Relaxed structures: P63/mmc PtSn(10-10) on P63/mmc Mg(0001)

3 cells of PtSn(10-10) on 8 of Mg(0001), with [0001] along [1-100]; the film is strained by +1.5% and −0.4% in the plane and −0.6% along its normal. The learned potential PET-MAD placed the film on the substrate, for up to three pairs of terminations. DFT then relaxed up to 6 Å on each side of the interface, with the rest of the substrate held and the rest of the film rigid, and the same atoms of each slab alone.

The interface (40 Mg, 24 Pt and 24 Sn atoms), relaxed in r2SCAN+rVV10:
88
Lattice="0 5.4417 0 -12.567 0 0 0 0 38.4" pbc="T T F"
Mg -10.996 0.907 6.642
Mg -7.854 0.907 6.642
Mg -4.712 0.907 6.642
Mg -1.571 0.907 6.642
Mg -9.425 3.628 6.642
Mg -6.283 3.628 6.642
Mg -3.142 3.628 6.642
Mg 0 3.628 6.642
Mg -9.424 1.813 9.258
Mg -6.282 1.813 9.258
Mg -3.14 1.813 9.258
Mg 0.001 1.813 9.258
Mg -10.995 4.534 9.258
Mg -7.853 4.534 9.258
Mg -4.711 4.534 9.258
Mg -1.57 4.534 9.258
Mg -10.996 0.907 11.855
Mg -7.854 0.907 11.855
Mg -4.713 0.907 11.855
Mg -1.571 0.907 11.855
Mg -9.425 3.628 11.855
Mg -6.284 3.628 11.855
Mg -3.142 3.628 11.855
Mg 0 3.628 11.855
Mg -11.015 4.516 14.177
Mg -7.814 4.515 14.189
Mg -4.659 4.514 14.319
Mg -1.625 4.515 14.307
Mg -12.562 1.779 14.839
Mg -9.421 1.774 14.786
Mg -6.279 1.78 14.864
Mg -3.138 1.795 14.939
Mg -9.422 4.435 16.555
Mg -12.475 4.442 16.657
Mg -6.362 4.442 16.706
Mg -3.11 4.43 17.158
Mg -11.001 1.722 17.964
Mg -7.826 1.721 17.961
Mg -4.66 1.713 17.995
Mg -1.592 1.712 17.952
Sn -5.253 4.436 19.24
Sn -0.879 4.435 19.236
Sn -9.354 4.436 19.294
Pt -3.069 0.376 20.02
Pt -3.069 3.049 20.014
Pt -7.257 0.378 20.349
Pt -7.255 3.052 20.348
Pt -11.444 0.376 20.372
Pt -11.446 3.054 20.37
Sn -5.093 1.715 21.407
Sn -1.046 1.716 21.402
Sn -9.346 1.718 21.459
Sn -3.064 4.437 22.525
Sn -11.447 4.435 22.726
Sn -7.25 4.435 22.71
Pt -9.345 0.357 23.827
Pt -5.13 0.354 23.788
Pt -1.001 0.355 23.788
Pt -9.345 3.074 23.831
Pt -5.128 3.076 23.787
Pt -1.003 3.075 23.788
Sn -11.442 1.715 24.964
Sn -7.253 1.715 24.964
Sn -3.064 1.715 24.964
Sn -9.348 4.436 26.188
Sn -5.158 4.436 26.188
Sn -0.969 4.436 26.188
Pt -11.444 0.354 27.335
Pt -7.255 0.354 27.335
Pt -3.066 0.354 27.335
Pt -11.443 3.077 27.333
Pt -7.254 3.077 27.333
Pt -3.065 3.077 27.333
Sn -9.348 1.718 28.482
Sn -5.159 1.718 28.482
Sn -0.97 1.718 28.482
Sn -11.445 4.437 29.713
Sn -7.256 4.437 29.713
Sn -3.067 4.437 29.713
Pt -9.352 0.34 30.815
Pt -5.163 0.34 30.815
Pt -0.974 0.34 30.815
Pt -9.352 3.099 30.818
Pt -5.163 3.099 30.818
Pt -0.974 3.099 30.818
Sn -11.445 1.718 31.835
Sn -7.256 1.718 31.835
Sn -3.067 1.718 31.835

The strained slab of P63/mmc PtSn(10-10) alone (24 Pt and 24 Sn atoms), relaxed in r2SCAN+rVV10:
48
Lattice="0 5.4417 0 -12.567 0 0 0 0 25.6" pbc="T T F"
Sn -9.34 4.44 6.481
Sn -5.151 4.44 6.481
Sn -0.962 4.44 6.481
Pt -11.434 0.357 7.62
Pt -7.245 0.357 7.62
Pt -3.057 0.357 7.62
Pt -11.434 3.082 7.621
Pt -7.245 3.082 7.621
Pt -3.057 3.082 7.621
Sn -9.34 1.719 8.618
Sn -5.151 1.719 8.618
Sn -0.962 1.719 8.618
Sn -11.434 4.44 9.931
Sn -7.245 4.44 9.931
Sn -3.057 4.44 9.931
Pt -9.34 0.366 11.037
Pt -5.151 0.366 11.037
Pt -0.962 0.366 11.037
Pt -9.34 3.071 11.037
Pt -5.151 3.071 11.037
Pt -0.962 3.071 11.037
Sn -11.434 1.718 12.188
Sn -7.245 1.718 12.188
Sn -3.056 1.718 12.188
Sn -9.34 4.439 13.412
Sn -5.151 4.439 13.412
Sn -0.962 4.439 13.412
Pt -11.436 0.357 14.558
Pt -7.247 0.357 14.558
Pt -3.058 0.357 14.558
Pt -11.435 3.08 14.556
Pt -7.246 3.08 14.556
Pt -3.057 3.08 14.556
Sn -9.34 1.721 15.706
Sn -5.151 1.721 15.706
Sn -0.962 1.721 15.706
Sn -11.437 4.44 16.937
Sn -7.248 4.44 16.937
Sn -3.059 4.44 16.937
Pt -9.344 0.344 18.038
Pt -5.155 0.344 18.038
Pt -0.966 0.344 18.038
Pt -9.344 3.102 18.041
Pt -5.155 3.102 18.041
Pt -0.966 3.102 18.041
Sn -11.437 1.722 19.059
Sn -7.248 1.722 19.059
Sn -3.059 1.722 19.059
